Relaxed point defects in Re4Te3Se5 (P1)

Each is one defect in a periodic cell, named by the atoms that it adds and removes. Nearby atoms may have rearranged, and its site needn't be the most stable one. Unless it was free, the lattice is the bulk crystal's, which may come from another functional.

One interstitial H atom (HRe16Se20Te12, charge -1), loosely relaxed in r2SCAN+rVV10:
49
Lattice="-1.77 7.3498 -6.6891 8.4282 1.2492 -6.6774 -8.4695 -4.8669 -6.7314" pbc="T T T"
Se -2.672 2.186 -15.323
Se -5.95 1.876 -15.127
Te -0.979 -0.909 -15.012
Se 0.777 1.903 -15.006
Te 2.37 5.145 -14.944
Te -0.917 5.031 -14.763
Re -7.917 1.466 -13.57
Re -4.074 1.27 -13.495
Re -1.209 1.434 -13.477
Re 0.533 -2.391 -13.411
Re 2.603 1.248 -13.375
Re -5.836 3.526 -13.37
Re -2.893 3.709 -13.379
Re 0.97 3.595 -13.288
Re 3.906 3.683 -13.339
Se -2.568 -0.159 -12.098
Te -6.053 0.016 -12.1
Te 0.613 -0.009 -11.986
Se 0.809 5.978 -12.008
Te 4.07 6.11 -12.005
Se -7.79 3.105 -11.798
Se -1.015 3.138 -11.743
Se -0.854 -3.261 -11.558
Se -4.296 2.804 -11.555
Se 2.505 2.849 -11.482
Se 2.387 0.863 -8.578
Se -1.015 7.021 -8.621
Se -4.369 0.829 -8.526
Te 0.803 3.978 -8.375
Te -2.674 -2.19 -8.284
Se 5.909 0.624 -8.34
Te 4.259 3.738 -8.166
Te -5.933 -2.364 -8.146
Se -0.984 0.703 -8.102
Te -2.5 3.727 -8.09
Re 3.942 0.167 -6.766
Re 1.028 0.065 -6.68
Re 6.123 2.346 -6.66
Re 2.302 2.487 -6.717
Re -2.38 6.139 -6.747
Re -3.053 0.005 -6.609
Re -0.451 2.57 -6.599
Se -0.766 4.806 -5.361
Se -4.389 -1.628 -5.325
Te -0.996 -1.252 -5.267
Se -2.469 1.97 -5.198
H -3.56 0.219 -5.085
Se 4.167 1.921 -5.08
Se 0.95 1.679 -4.789

One interstitial H atom (HRe16Se20Te12, atomic moments summing to 0.9 μB), loosely relaxed in r2SCAN+rVV10:
49
Lattice="-1.77 7.3498 -6.6891 8.4282 1.2492 -6.6774 -8.4695 -4.8669 -6.7314" pbc="T T T"
Se -2.682 2.179 -15.312
Se -5.959 1.874 -15.107
Te -0.977 -0.911 -15.006
Se 0.786 1.896 -15.004
Te 2.359 5.151 -14.955
Te -0.916 5.01 -14.771
Re -4.078 1.267 -13.479
Re -7.937 1.438 -13.549
Re -1.204 1.43 -13.473
Re 0.534 -2.398 -13.41
Re 2.624 1.255 -13.374
Re -5.828 3.533 -13.362
Re -2.894 3.705 -13.371
Re 0.972 3.592 -13.291
Re 3.897 3.696 -13.342
Se -2.565 -0.162 -12.09
Te -6.061 0.004 -12.077
Te 0.627 -0.013 -11.988
Se 0.804 5.975 -12.024
Te 4.049 6.127 -12.011
Se -7.792 3.101 -11.794
Se -1.013 3.132 -11.74
Se -0.856 -3.265 -11.558
Se -4.297 2.805 -11.542
Se 2.504 2.855 -11.479
Se 2.396 0.873 -8.598
Se -1.007 7.019 -8.618
Se -4.351 0.837 -8.519
Te 0.792 3.974 -8.369
Te -2.667 -2.172 -8.261
Se 5.909 0.631 -8.344
Se -0.942 0.664 -8.193
Te 4.258 3.746 -8.157
Te -5.926 -2.364 -8.143
Te -2.524 3.731 -8.116
Re 3.929 0.175 -6.778
Re -2.383 6.136 -6.751
Re 1.024 0.058 -6.702
Re 6.118 2.345 -6.656
Re -0.506 2.497 -6.651
Re 2.293 2.485 -6.72
Re -3.006 0.05 -6.592
Se -0.797 4.785 -5.353
Se -4.359 -1.597 -5.332
Te -0.977 -1.254 -5.26
Se -2.515 2.051 -5.157
Se 4.155 1.911 -5.081
H -3.472 0.235 -5.045
Se 0.92 1.67 -4.818
